Relaxed surfaces of Cu2SrGeS4 (I-42m)

Miller indices refer to the conventional cell with roughly a = 6.5 Å, c = 7.5 Å. A slab's termination, or an adsorbate's site, needn't be the most stable one. Unless it was free, the lattice is the bulk crystal's, which may come from another functional.

A (001) slab (6 Cu, 3 Ge, 12 S and 3 Sr atoms), relaxed in r2SCAN:
24
Lattice="6.2648 0 0 0 6.2648 0 0 0 27.8684" pbc="T T F"
S 1.75 1.905 8.414
S 4.514 4.36 8.414
Cu 0 3.132 8.523
Ge 3.132 3.132 9.649
Sr 0 0 9.988
S 4.339 1.881 11.071
S 1.926 4.384 11.071
Cu 0 3.132 11.746
Cu 3.132 0 11.828
S 1.255 1.267 12.615
S 5.01 4.998 12.615
Ge 0 0 13.934
Sr 3.132 3.132 13.934
S 5.01 1.267 15.254
S 1.255 4.998 15.254
Cu 3.132 0 16.041
Cu 0 3.132 16.123
S 1.926 1.881 16.797
S 4.339 4.384 16.797
Sr 0 0 17.88
Ge 3.132 3.132 18.22
Cu 0 3.132 19.345
S 4.514 1.905 19.454
S 1.75 4.36 19.454

A (001) slab (6 Cu, 3 Ge, 12 S and 3 Sr atoms), relaxed in r2SCAN with the first 8 atoms held:
24
Lattice="6.2648 0 0 0 6.2648 0 0 0 27.1117" pbc="T T F"
Cu 3.132 0 11.856
Cu 0 3.132 11.856
S 1.872 1.872 12.613
S 4.392 4.392 12.613
Sr 0 0 13.934
Ge 3.132 3.132 13.934
S 4.392 1.872 15.256
S 1.872 4.392 15.256
Cu 3.132 0 8.18
Cu 0 3.132 8.18
S 1.436 1.436 8.282
S 4.829 4.829 8.282
Ge 0 0 9.591
Sr 3.132 3.132 10.117
S 5.034 1.231 11.046
S 1.231 5.034 11.046
Cu 3.132 0 16.08
Cu 0 3.132 16.08
S 1.233 1.233 16.586
S 5.032 5.032 16.586
Sr 3.132 3.132 17.968
Ge 0 0 18.109
S 4.97 1.295 19.191
S 1.295 4.97 19.191
